Relaxed surfaces of Al5Ta3Ru8 (I4/mmm)

Miller indices refer to the conventional cell with roughly a = 6.1 Å, c = 12.2 Å. A slab's termination, or an adsorbate's site, needn't be the most stable one. Unless it was free, the lattice is the bulk crystal's, which may come from another functional.

A (110) slab (15 Al, 24 Ru and 9 Ta atoms), relaxed in r2SCAN with the first 16 atoms held:
48
Lattice="7.4816 0 0 -2.5122 7.0472 0 0 0 25.7066" pbc="T T F"
Ta 3.741 0 11.789
Ru 6.247 0.871 11.817
Al 1.242 1.762 11.789
Ru 3.72 2.653 11.762
Ta -1.256 3.524 11.789
Ru 1.25 4.394 11.762
Al 3.727 5.285 11.789
Ru -1.277 6.176 11.817
Al 0 0 13.945
Ru 2.461 0.868 13.945
Al 4.945 1.789 13.945
Ru -0.009 2.61 13.945
Ta 2.485 3.524 13.945
Ru 4.978 4.437 13.945
Al 0.025 5.258 13.945
Ru 2.508 6.179 13.945
Al 1.235 1.752 7.378
Al 3.734 5.295 7.378
Ta 3.741 0 7.539
Ru 6.259 0.862 7.51
Ta -1.256 3.524 7.539
Ru -1.29 6.185 7.51
Ru 3.685 2.677 7.579
Ru 1.285 4.37 7.579
Ta 0 0 9.619
Ru 2.501 0.906 9.614
Al 5.008 1.744 9.635
Ru 0.014 2.66 9.614
Ru 4.955 4.387 9.614
Al -0.038 5.303 9.635
Ru 2.469 6.141 9.614
Al 2.485 3.524 9.681
Ta 3.741 0 16.131
Ru 6.251 0.868 16.09
Al 1.251 1.774 16.114
Ru 3.725 2.649 16.096
Ta -1.256 3.524 16.131
Ru 1.245 4.398 16.096
Al 3.718 5.273 16.114
Ru -1.282 6.18 16.09
Ta 0 0 18.178
Ru 2.5 0.881 18.205
Ru -0.01 2.651 18.205
Al 2.485 3.524 18.171
Ru 4.979 4.397 18.205
Ru 2.47 6.166 18.205
Al 5.019 1.737 18.276
Al -0.049 5.31 18.276

A (102) slab (25 Al, 40 Ru and 15 Ta atoms), relaxed in r2SCAN:
80
Lattice="6.0974 0 0 0 17.27 0 0 0 23.6015" pbc="T T F"
Al 0 6.43 7.374
Al 0 10.852 7.385
Al 0 15.165 7.421
Ru 1.518 0.042 7.545
Ru 4.58 0.042 7.545
Al 0 2.212 7.507
Ru 1.542 4.354 7.539
Ru 4.555 4.354 7.539
Ta 3.049 6.552 7.542
Ta 3.049 10.755 7.546
Ru 1.493 12.98 7.533
Ru 4.605 12.98 7.533
Al 3.049 2.186 7.587
Ru 1.425 8.655 7.588
Ru 4.673 8.655 7.588
Ta 3.049 15.156 7.56
Ta 0 0.03 9.616
Al 3.049 0.048 9.638
Ta 0 4.353 9.6
Al 3.049 4.372 9.648
Ru 1.517 6.536 9.629
Ru 4.581 6.536 9.629
Al 3.049 8.661 9.645
Ru 1.514 10.788 9.626
Ru 4.584 10.788 9.626
Al 3.049 12.941 9.622
Ta 0 12.981 9.619
Ru 1.549 15.14 9.649
Ru 4.548 15.14 9.649
Ru 1.539 2.195 9.67
Ru 4.558 2.195 9.67
Al 0 8.661 9.711
Ru 1.537 0.007 11.812
Ru 4.561 0.007 11.812
Al 0 2.164 11.778
Ta 3.049 2.187 11.817
Ru 1.511 4.35 11.814
Ru 4.587 4.35 11.814
Al 0 6.506 11.801
Ta 3.049 6.506 11.801
Ru 1.511 8.662 11.788
Ru 4.587 8.662 11.788
Al 0 10.848 11.824
Ta 3.049 10.825 11.785
Ru 1.537 13.006 11.789
Ru 4.561 13.006 11.789
Al 0 15.141 11.801
Al 3.049 15.141 11.801
Al 0 4.351 13.891
Ru 1.539 10.817 13.931
Ru 4.558 10.817 13.931
Ta 0 0.031 13.983
Al 3.049 0.071 13.979
Ru 1.514 2.225 13.975
Ru 4.584 2.225 13.975
Al 3.049 4.351 13.957
Ru 1.517 6.476 13.973
Ru 4.581 6.476 13.973
Al 3.049 8.64 13.953
Ta 0 8.659 14.001
Ta 0 12.982 13.985
Al 3.049 12.964 13.964
Ru 1.549 15.142 13.953
Ru 4.548 15.142 13.953
Ru 1.425 4.357 16.014
Ru 4.673 4.357 16.014
Al 3.049 10.826 16.014
Ta 3.049 15.126 16.041
Ru 1.493 0.032 16.069
Ru 4.605 0.032 16.069
Ta 3.049 2.258 16.055
Ta 3.049 6.46 16.059
Ru 1.542 8.658 16.062
Ru 4.555 8.658 16.062
Al 0 10.8 16.094
Ru 1.518 12.97 16.056
Ru 4.58 12.97 16.056
Al 0 2.16 16.217
Al 0 6.582 16.227
Al 0 15.117 16.181

A (101) slab (20 Al, 32 Ru and 12 Ta atoms), relaxed in r2SCAN:
64
Lattice="6.0974 0 0 0 13.6644 0 0 0 25.8134" pbc="T T F"
Al 3.049 13.505 7.597
Al 0 13.458 7.669
Ru 1.534 11.581 8.221
Ru 4.563 11.581 8.221
Ru 1.513 4.784 8.3
Ru 4.584 4.784 8.3
Al 0 2.782 8.811
Ta 3.049 2.853 8.842
Al 3.049 9.569 8.767
Ta 0 9.537 8.888
Ru 1.516 0.744 9.428
Ru 4.581 0.744 9.428
Ru 1.586 7.519 9.489
Ru 4.511 7.519 9.489
Ta 0 5.496 10.185
Al 3.049 5.469 10.219
Al 0 12.306 10.19
Ta 3.049 12.28 10.189
Ru 1.546 3.416 10.88
Ru 4.551 3.416 10.88
Ru 1.497 10.236 10.876
Ru 4.6 10.236 10.876
Al 3.049 1.33 11.534
Ta 0 1.382 11.538
Al 0 8.15 11.525
Ta 3.049 8.206 11.516
Ru 1.507 12.973 12.233
Ru 4.59 12.973 12.233
Ru 1.537 6.141 12.25
Ru 4.561 6.141 12.25
Al 0 4.113 12.909
Al 3.049 4.112 12.912
Al 0 10.943 12.901
Al 3.049 10.942 12.905
Ru 1.541 2.082 13.581
Ru 4.556 2.082 13.581
Ru 1.512 8.914 13.563
Ru 4.585 8.914 13.563
Ta 3.049 0.008 14.275
Al 0 0.061 14.279
Ta 0 6.849 14.298
Al 3.049 6.905 14.288
Ru 1.552 4.819 14.937
Ru 4.546 4.819 14.937
Ru 1.502 11.639 14.933
Ru 4.595 11.639 14.933
Al 3.049 2.749 15.624
Ta 0 2.775 15.625
Al 0 9.586 15.594
Ta 3.049 9.559 15.629
Ru 1.463 7.536 16.325
Ru 4.635 7.536 16.325
Ru 1.533 0.647 16.385
Ru 4.565 0.647 16.385
Ta 3.049 5.518 16.925
Al 0 5.486 17.046
Ta 0 12.202 16.971
Al 3.049 12.273 17.002
Ru 1.536 10.271 17.513
Ru 4.562 10.271 17.513
Ru 1.514 3.474 17.593
Ru 4.583 3.474 17.593
Al 3.049 1.597 18.144
Al 0 1.55 18.217

A (103) slab (20 Al, 32 Ru and 12 Ta atoms), relaxed in r2SCAN with the first 24 atoms held:
64
Lattice="6.0974 0 0 -3.0487 11.0017 0 0 0 28.0349" pbc="T T F"
Al 0 10.14 11.647
Ta 3.049 10.166 11.686
Ru 1.544 1.275 12.135
Ru 4.553 1.275 12.135
Ta 0 3.398 12.533
Al 3.049 3.398 12.533
Ru 1.544 5.521 12.931
Ru 4.553 5.521 12.931
Ta 0 7.632 13.38
Al 3.049 7.658 13.419
Ru -1.505 9.774 13.807
Ru 1.505 9.774 13.807
Al 0 0.864 14.227
Al 3.049 0.864 14.227
Ru 1.544 2.954 14.647
Ru 4.553 2.954 14.647
Al 0 5.071 15.035
Ta 3.049 5.097 15.075
Ru -1.505 7.207 15.524
Ru 1.505 7.207 15.524
Al 0 9.331 15.922
Ta 3.049 9.331 15.922
Ru 1.544 0.452 16.32
Ru 4.553 0.452 16.32
Al 3.049 0.217 7.575
Al 0 0.281 7.658
Ru 1.533 2.206 7.959
Ru 4.565 2.206 7.959
Al 3.049 4.243 8.204
Ta 0 4.319 8.378
Ru -1.622 6.334 8.829
Ru 1.622 6.334 8.829
Ta 0 8.364 9.135
Al 3.049 8.493 9.064
Ru -1.53 10.547 9.503
Ru 1.53 10.547 9.503
Al 0 1.745 10.035
Ta 3.049 1.738 10.006
Ru 1.536 3.868 10.425
Ru 4.561 3.868 10.425
Al 0 5.949 10.852
Al 3.049 5.933 10.916
Ru -1.529 8.043 11.227
Ru 1.529 8.043 11.227
Ta 0 2.559 16.801
Al 3.049 2.575 16.823
Ru 1.514 4.688 17.215
Ru 4.583 4.688 17.215
Al 0 6.797 17.559
Al 3.049 6.784 17.61
Ru -1.515 8.869 18.014
Ru 1.515 8.869 18.014
Al 3.049 10.994 18.421
Ta 3.049 0.034 18.485
Ru 1.472 2.145 18.914
Ru 4.625 2.145 18.914
Ta 3.049 4.299 19.261
Al 0 4.237 19.382
Ru -1.453 6.377 19.628
Ru 1.453 6.377 19.628
Ta 3.049 8.473 20.063
Al 0 8.475 20.179
Ru -1.521 10.502 20.415
Ru 1.521 10.502 20.415

A (103) slab (40 Al, 64 Ru and 24 Ta atoms), relaxed in r2SCAN:
128
Lattice="6.0974 0 0 0 22.0033 0 0 0 28.4548" pbc="T T F"
Al 3.049 0.245 7.557
Al 0 0.308 7.641
Ru 1.533 2.24 7.953
Ru 4.565 2.24 7.953
Ru 1.525 13.189 8.072
Ru 4.572 13.189 8.072
Al 3.049 4.288 8.209
Al 0 15.2 8.302
Ta 0 4.357 8.383
Ta 3.049 15.229 8.419
Ru 1.61 6.377 8.834
Ru 4.488 6.377 8.834
Ru 1.43 17.308 8.837
Ru 4.667 17.308 8.837
Al 0 19.476 9.033
Al 3.049 8.528 9.073
Ta 3.049 19.343 9.111
Ta 0 8.455 9.198
Ru 1.573 10.599 9.546
Ru 4.524 10.599 9.546
Ru 1.521 21.549 9.472
Ru 4.577 21.549 9.472
Al 0 1.764 10.017
Ta 3.049 1.755 9.989
Ta 0 12.698 10.011
Al 3.049 12.739 10.076
Ru 1.537 3.892 10.43
Ru 4.56 3.892 10.43
Ru 1.516 14.844 10.475
Ru 4.581 14.844 10.475
Al 3.049 5.949 10.917
Al 0 5.966 10.854
Al 0 16.914 10.931
Al 3.049 16.932 10.861
Ru 1.534 8.052 11.243
Ru 4.564 8.052 11.243
Ru 1.519 19.038 11.204
Ru 4.578 19.038 11.204
Al 0 10.16 11.642
Ta 0 21.163 11.641
Al 3.049 21.158 11.616
Ta 3.049 10.18 11.657
Ru 1.537 1.281 12.103
Ru 4.56 1.281 12.103
Ru 1.502 12.277 12.168
Ru 4.596 12.277 12.168
Ta 0 3.41 12.537
Al 3.049 3.402 12.558
Al 0 14.399 12.591
Ta 3.049 14.396 12.579
Ru 1.536 5.534 12.948
Ru 4.561 5.534 12.948
Ru 1.515 16.522 12.961
Ru 4.582 16.522 12.961
Ta 0 7.646 13.385
Al 3.049 7.656 13.418
Al 0 18.643 13.386
Ta 3.049 18.638 13.357
Ru 1.513 9.774 13.801
Ru 4.584 9.774 13.801
Ru 1.536 20.774 13.763
Ru 4.561 20.774 13.763
Al 0 0.868 14.201
Al 3.049 0.868 14.192
Al 0 11.861 14.262
Al 3.049 11.861 14.254
Ru 1.535 2.954 14.654
Ru 4.562 2.954 14.654
Ru 1.512 13.958 14.692
Ru 4.585 13.958 14.692
Al 0 5.073 15.036
Ta 3.049 5.083 15.07
Ta 0 16.094 15.098
Al 3.049 16.089 15.068
Ru 1.512 7.195 15.507
Ru 4.585 7.195 15.507
Ru 1.534 18.21 15.494
Ru 4.564 18.21 15.494
Al 0 9.327 15.897
Ta 3.049 9.319 15.918
Ta 0 20.336 15.876
Al 3.049 20.333 15.864
Ru 1.547 0.452 16.286
Ru 4.55 0.452 16.286
Ru 1.511 11.448 16.352
Ru 4.586 11.448 16.352
Ta 0 2.549 16.798
Al 3.049 2.569 16.813
Al 0 13.574 16.839
Ta 3.049 13.569 16.814
Ru 1.515 4.677 17.212
Ru 4.583 4.677 17.212
Ru 1.53 15.694 17.251
Ru 4.568 15.694 17.251
Al 0 6.78 17.538
Al 3.049 17.818 17.524
Al 3.049 6.763 17.6
Al 0 17.8 17.594
Ru 1.512 8.837 18.025
Ru 4.586 8.837 18.025
Ru 1.533 19.888 17.98
Ru 4.565 19.888 17.98
Ta 3.049 0.03 18.444
Al 3.049 10.965 18.437
Al 0 21.993 18.379
Ta 0 10.973 18.466
Ru 1.475 2.13 18.909
Ru 4.622 2.13 18.909
Ru 1.528 13.183 18.982
Ru 4.569 13.183 18.982
Ta 3.049 4.273 19.257
Ta 0 15.389 19.344
Al 0 4.2 19.382
Al 3.049 15.256 19.422
Ru 1.439 6.351 19.621
Ru 4.658 6.351 19.621
Ru 1.618 17.424 19.618
Ru 4.479 17.424 19.618
Ta 0 19.503 20.035
Ta 3.049 8.372 20.072
Al 0 8.441 20.246
Al 3.049 19.532 20.153
Ru 1.523 21.543 20.383
Ru 4.574 21.543 20.383
Ru 1.516 10.489 20.502
Ru 4.581 10.489 20.502
Al 3.049 12.421 20.814
Al 0 12.484 20.898
